Relaxed structures: Ta2Mo9

In Ta2Mo9, one Ta atom in 6 was replaced by Nb or Hf. All runs used one cell of 33 atoms, in which the atoms and the lattice relaxed.

Ta2Mo9 (P-1), relaxed in PBEsol:
{"group": "P-1", "cell": {"a": 3.154, "b": 7.053, "c": 8.194, "alpha": 75.08, "beta": 78.92, "gamma": 89.98}, "sites": [["Mo", "1a", 0, 0, 0], ["Mo", "2i", 0.1816, 0.9101, 0.637], ["Mo", "2i", 0.2708, 0.361, 0.4583], ["Mo", "2i", 0.362, 0.8204, 0.276], ["Mo", "2i", 0.4535, 0.2662, 0.0931], ["Ta", "2i", 0.0909, 0.455, 0.8181]]}

Nb substituting for Ta in Ta2Mo9 (P-1), 1 in 6, relaxed in r2SCAN:
33
Lattice="1.8508 -3.175 -6.8529 8.0935 1.5885 -0.0031 -0.0011 -9.525 -0.0003" pbc="T T T"
Mo 6.839 -11.111 -6.237
Mo 6.84 -7.937 -6.237
Mo 6.84 -4.761 -6.237
Mo 3.752 -11.113 -5.623
Mo 3.753 -7.937 -5.624
Mo 3.753 -4.761 -5.623
Mo 8.699 -9.525 -5.034
Mo 8.697 -6.349 -5.035
Mo 8.7 -3.173 -5.034
Mo 5.563 -9.525 -4.382
Mo 5.564 -6.349 -4.379
Mo 5.569 -3.175 -4.383
Ta 2.478 -9.52 -3.735
Ta 2.478 -6.355 -3.735
Nb 2.48 -3.175 -3.735
Ta 7.465 -7.938 -3.123
Ta 7.465 -4.761 -3.121
Ta 7.459 -1.587 -3.12
Mo 4.38 -7.937 -2.475
Mo 4.378 -4.761 -2.476
Mo 4.378 -1.588 -2.475
Mo 1.245 -7.938 -1.822
Mo 1.246 -4.762 -1.823
Mo 1.246 -1.588 -1.823
Mo 6.189 -6.349 -1.233
Mo 6.189 -3.175 -1.233
Mo 6.19 0 -1.232
Mo 3.103 -6.35 -0.619
Mo 3.105 -3.174 -0.614
Mo 3.104 0 -0.619
Mo 8.091 -7.937 -0.009
Mo 0 -6.35 0
Mo 0.001 -3.174 0

Nb substituting for Ta in Ta2Mo9 (P-1), 1 in 6, relaxed in PBEsol:
33
Lattice="1.844 -3.1554 -6.8085 8.0412 1.5787 -0.0091 -0.0018 -9.4626 -0.0021" pbc="T T T"
Mo 6.799 -11.04 -6.203
Mo 6.799 -7.886 -6.203
Mo 6.8 -4.731 -6.203
Mo 3.73 -11.042 -5.589
Mo 3.731 -7.886 -5.59
Mo 3.731 -4.731 -5.588
Mo 8.646 -9.464 -5.005
Mo 8.644 -6.308 -5.006
Mo 8.648 -3.152 -5.004
Mo 5.532 -9.463 -4.358
Mo 5.533 -6.308 -4.355
Mo 5.537 -3.154 -4.357
Ta 2.466 -9.459 -3.714
Ta 2.466 -6.313 -3.713
Nb 2.468 -3.155 -3.713
Ta 7.417 -7.886 -3.109
Ta 7.417 -4.73 -3.106
Ta 7.413 -1.576 -3.105
Mo 4.35 -7.885 -2.463
Mo 4.348 -4.729 -2.464
Mo 4.348 -1.578 -2.463
Mo 1.238 -7.886 -1.814
Mo 1.239 -4.73 -1.815
Mo 1.24 -1.579 -1.815
Mo 6.151 -6.307 -1.232
Mo 6.151 -3.153 -1.231
Mo 6.152 0.001 -1.23
Mo 3.083 -6.308 -0.617
Mo 3.085 -3.153 -0.612
Mo 3.084 0 -0.615
Mo 8.038 -7.884 -0.016
Mo -0.001 -6.309 -0.001
Mo 0 -3.153 -0.001

Hf substituting for Ta in Ta2Mo9 (P-1), 1 in 6, relaxed in r2SCAN:
33
Lattice="1.8528 -3.177 -6.8635 8.1094 1.5879 -0.0004 0.001 -9.5327 0.0011" pbc="T T T"
Mo 9.959 -4.769 -6.863
Mo 6.854 -11.121 -6.247
Mo 6.856 -7.945 -6.237
Mo 6.859 -4.766 -6.238
Mo 3.773 -11.106 -5.648
Mo 3.764 -7.944 -5.625
Mo 3.776 -4.782 -5.643
Mo 8.694 -9.518 -5.056
Mo 8.696 -3.193 -5.056
Mo 8.717 -6.355 -5.04
Mo 5.573 -9.531 -4.386
Mo 5.579 -6.357 -4.387
Mo 5.574 -3.178 -4.385
Ta 2.481 -9.53 -3.74
Ta 2.484 -6.358 -3.738
Hf 2.482 -3.177 -3.74
Ta 7.477 -7.943 -3.124
Ta 7.483 -4.768 -3.123
Ta 7.48 -1.589 -3.125
Mo 4.386 -7.945 -2.476
Mo 4.407 -4.78 -2.463
Mo 4.405 -1.574 -2.463
Mo 1.247 -7.944 -1.827
Mo 1.236 -4.78 -1.801
Mo 1.234 -1.574 -1.807
Mo 6.2 -6.355 -1.24
Mo 6.202 -3.179 -1.229
Mo 6.197 0 -1.239
Mo 3.111 -6.358 -0.616
Mo 3.108 -3.177 -0.615
Mo 3.113 0.003 -0.621
Mo 0.002 -9.533 -0.004
Mo 0.001 -6.352 -0.003

Hf substituting for Ta in Ta2Mo9 (P-1), 1 in 6, relaxed in PBEsol:
33
Lattice="1.8463 -3.1574 -6.8204 8.0547 1.5774 -0.0072 0.0008 -9.4687 -0.0013" pbc="T T T"
Mo 9.898 -4.739 -6.827
Mo 6.813 -11.048 -6.215
Mo 6.814 -7.893 -6.206
Mo 6.817 -4.735 -6.206
Mo 3.75 -11.034 -5.615
Mo 3.742 -7.892 -5.592
Mo 3.753 -4.749 -5.608
Mo 8.642 -9.457 -5.028
Mo 8.662 -6.314 -5.013
Mo 8.643 -3.172 -5.027
Mo 5.542 -9.468 -4.364
Mo 5.547 -6.315 -4.363
Mo 5.543 -3.158 -4.362
Ta 2.469 -9.467 -3.721
Ta 2.473 -6.316 -3.717
Hf 2.47 -3.157 -3.719
Ta 7.428 -7.891 -3.111
Ta 7.433 -4.736 -3.11
Ta 7.431 -1.579 -3.111
Mo 4.357 -7.892 -2.465
Mo 4.376 -4.748 -2.452
Mo 4.374 -1.565 -2.452
Mo 1.24 -7.891 -1.82
Mo 1.231 -4.748 -1.796
Mo 1.228 -1.565 -1.801
Mo 6.16 -6.313 -1.239
Mo 6.162 -3.158 -1.229
Mo 6.158 0 -1.236
Mo 3.091 -6.315 -0.615
Mo 3.088 -3.157 -0.612
Mo 3.093 0.002 -0.618
Mo 8.056 -7.891 -0.014
Mo 8.055 -4.732 -0.011
